Relaxed crystal structures

SbSeBr (Pnma), relaxed in rev-vdW-DF2:
{"group": "Pnma", "cell": {"a": 8.359, "b": 4.025, "c": 10.31}, "sites": [["Sb", "4c", 0.1212, 0.25, 0.1351], ["Br", "4c", 0.5219, 0.25, 0.8169], ["Se", "4c", 0.3217, 0.25, 0.4529]]}

AsSeI (Pnma), relaxed in rev-vdW-DF2:
{"group": "Pnma", "cell": {"a": 8.593, "b": 3.935, "c": 10.253}, "sites": [["As", "4c", 0.1002, 0.25, 0.1268], ["I", "4c", 0.5224, 0.25, 0.8231], ["Se", "4c", 0.334, 0.25, 0.4612]]}

SbTeI (Pnma), relaxed in rev-vdW-DF2:
{"group": "Pnma", "cell": {"a": 9.049, "b": 4.269, "c": 11.008}, "sites": [["Sb", "4c", 0.119, 0.25, 0.1345], ["I", "4c", 0.5239, 0.25, 0.8232], ["Te", "4c", 0.3193, 0.25, 0.4517]]}
